Relaxed structures: Sc2VC2

Films of Sc2VC2 with (010) faces were cut to different thicknesses. Each has the bulk's composition, and bare surfaces. Indices refer to the conventional cell of the ordered crystal (C2/c). The in-plane lattice was held at the bulk's, and all atoms relaxed.

The (010) surface of Sc2VC2 (C2/c), 4.8 Å film, relaxed in r2SCAN:
10
Lattice="5.384 -0.0001 0 -1.5833 5.1696 0 0 0 17.659" pbc="T T F"
Sc 0.554 2.585 6.596
C -0.258 1.186 8.039
Sc 3.246 2.585 8.016
C 1.367 3.983 8.039
V 1.346 0 8.53
V 4.038 0 9.129
C 2.434 1.186 9.62
Sc 0.554 2.585 9.643
C 4.059 3.983 9.62
Sc 3.246 2.585 11.063

The (010) surface of Sc2VC2 (C2/c), 4.8 Å film, relaxed in PBEsol:
10
Lattice="5.3409 0 0 -1.5706 5.1303 0 0 0 17.659" pbc="T T F"
Sc 0.55 2.565 6.622
C -0.267 1.179 8.045
Sc 3.22 2.565 8.026
C 1.367 3.951 8.045
V 1.335 0 8.514
V 4.006 0 9.145
C 2.403 1.179 9.614
Sc 0.55 2.565 9.633
C 4.038 3.951 9.614
Sc 3.22 2.565 11.037

The (010) surface of Sc2VC2 (C2/c), 14.5 Å film, relaxed in r2SCAN:
30
Lattice="5.384 -0.0001 0 -1.5833 5.1696 0 0 0 27.314" pbc="T T F"
Sc 0.554 2.585 6.554
C -0.292 1.184 7.984
Sc 3.246 2.585 8.003
C 1.401 3.985 7.984
V 1.346 0 8.37
V 4.038 0 9.141
C 2.365 1.15 9.551
Sc 0.554 2.585 9.6
C 4.128 4.02 9.551
Sc 3.246 2.585 11.136
Sc 1.346 0 11.311
Sc 4.038 0 12.872
C 2.253 1.429 12.881
C -1.145 3.741 12.881
V 0.554 2.585 13.201
V 3.246 2.585 14.113
Sc 1.346 0 14.442
C 4.945 1.429 14.433
C 1.547 3.741 14.433
Sc 4.038 0 16.003
Sc 0.554 2.585 16.178
Sc 3.246 2.585 17.714
C -0.327 1.15 17.763
C 1.436 4.02 17.763
V 1.346 0 18.173
V 4.038 0 18.944
C 2.4 1.184 19.33
Sc 0.554 2.585 19.311
C 4.093 3.985 19.33
Sc 3.246 2.585 20.76

The (010) surface of Sc2VC2 (C2/c), 14.5 Å film, relaxed in PBEsol:
30
Lattice="5.3409 0 0 -1.5706 5.1303 0 0 0 27.314" pbc="T T F"
Sc 0.55 2.565 6.631
C -0.294 1.177 8.039
C 1.394 3.953 8.039
Sc 3.22 2.565 8.065
V 1.335 0 8.415
V 4.006 0 9.201
C 2.345 1.146 9.599
C 4.095 3.985 9.599
Sc 0.55 2.565 9.654
Sc 3.22 2.565 11.164
Sc 1.335 0 11.332
Sc 4.006 0 12.869
C 2.231 1.415 12.884
C -1.131 3.716 12.884
V 0.55 2.565 13.201
V 3.22 2.565 14.113
Sc 1.335 0 14.445
C 4.902 1.415 14.43
C 1.539 3.716 14.43
Sc 4.006 0 15.982
Sc 0.55 2.565 16.15
C -0.325 1.146 17.715
Sc 3.22 2.565 17.66
C 1.425 3.985 17.715
V 1.335 0 18.113
V 4.006 0 18.899
Sc 0.55 2.565 19.249
C 2.377 1.177 19.275
C 4.064 3.953 19.275
Sc 3.22 2.565 20.683

The (010) surface of Sc2VC2 (C2/c), 19.3 Å film, relaxed in r2SCAN:
40
Lattice="5.384 -0.0001 0 -1.5833 5.1696 0 0 0 32.1415" pbc="T T F"
Sc 0.554 2.585 6.528
C -0.292 1.184 7.957
Sc 3.246 2.585 7.977
C 1.401 3.985 7.957
V 1.346 0 8.344
V 4.038 0 9.115
C 2.365 1.15 9.525
C 4.128 4.02 9.525
Sc 0.554 2.585 9.574
Sc 3.246 2.585 11.109
Sc 1.346 0 11.285
Sc 4.038 0 12.848
C 2.254 1.43 12.856
C -1.146 3.74 12.856
V 0.554 2.585 13.176
V 3.246 2.585 14.085
Sc 1.346 0 14.42
C 4.943 1.431 14.405
C 1.55 3.738 14.405
Sc 4.038 0 15.987
Sc 0.554 2.585 16.154
C -0.351 1.153 17.736
Sc 3.246 2.585 17.721
C 1.459 4.016 17.736
V 1.346 0 18.057
V 4.038 0 18.965
C 2.338 1.155 19.286
Sc 0.554 2.585 19.294
C -1.229 4.015 19.286
Sc 3.246 2.585 20.856
Sc 1.346 0 21.033
Sc 4.038 0 22.567
C 2.227 1.435 22.617
C -1.119 3.735 22.617
V 0.554 2.585 23.026
V 3.246 2.585 23.797
Sc 1.346 0 24.164
C 4.884 1.401 24.184
C 1.609 3.769 24.184
Sc 4.038 0 25.613

The (010) surface of Sc2VC2 (C2/c), 19.3 Å film, relaxed in PBEsol:
40
Lattice="5.3409 0 0 -1.5706 5.1303 0 0 0 32.1415" pbc="T T F"
Sc 0.55 2.565 6.63
C -0.293 1.177 8.038
C 1.393 3.954 8.038
Sc 3.22 2.565 8.064
V 1.335 0 8.415
V 4.006 0 9.201
C 2.346 1.146 9.598
C 4.095 3.985 9.598
Sc 0.55 2.565 9.652
Sc 3.22 2.565 11.162
Sc 1.335 0 11.332
Sc 4.006 0 12.87
C 2.232 1.416 12.884
C -1.133 3.715 12.884
V 0.55 2.565 13.201
V 3.22 2.565 14.112
Sc 1.335 0 14.448
C 4.901 1.417 14.428
C 1.539 3.713 14.428
Sc 4.006 0 15.988
Sc 0.55 2.565 16.154
C -0.346 1.148 17.714
Sc 3.22 2.565 17.694
C 1.446 3.982 17.714
V 1.335 0 18.029
V 4.006 0 18.94
C 2.323 1.15 19.258
Sc 0.55 2.565 19.272
C 4.118 3.981 19.258
Sc 3.22 2.565 20.81
Sc 1.335 0 20.98
Sc 4.006 0 22.49
C 2.21 1.419 22.543
C -1.11 3.711 22.543
V 0.55 2.565 22.941
V 3.22 2.565 23.727
Sc 1.335 0 24.077
C 4.849 1.389 24.104
C 1.592 3.742 24.104
Sc 4.006 0 25.512
